Relaxed crystal structures

K2PtC2 (P-3m1), relaxed in r2SCAN:
{"group": "P-3m1", "cell": {"a": 5.131, "c": 5.202}, "sites": [["K", "2d", "1/3", "2/3", 0.2783], ["Pt", "1a", 0, 0, 0], ["C", "2c", 0, 0, 0.3783]]}

MgAl2C2 (P63/mmc), relaxed in r2SCAN:
{"group": "P6_3/mmc", "cell": {"a": 3.364, "c": 11.875}, "sites": [["Mg", "2b", 0, 0, 0.25], ["Al", "4f", "1/3", "2/3", 0.9266], ["C", "4f", "1/3", "2/3", 0.1119]]}

Mg2SiC2 (I-42d), relaxed in r2SCAN:
{"group": "I-42d", "cell": {"a": 5.241, "c": 8.673}, "sites": [["Mg", "8c", 0, 0, 0.3097], ["Si", "4a", 0, 0, 0], ["C", "8d", 0.1712, 0.25, 0.125]]}

Ca2SiC2 (Ibam), relaxed in r2SCAN:
{"group": "Ibam", "cell": {"a": 5.731, "b": 10.102, "c": 5.117}, "sites": [["Ca", "8j", 0.1555, 0.35, 0], ["Si", "4a", 0, 0, 0.25], ["C", "8j", 0.1865, 0.0962, 0]]}
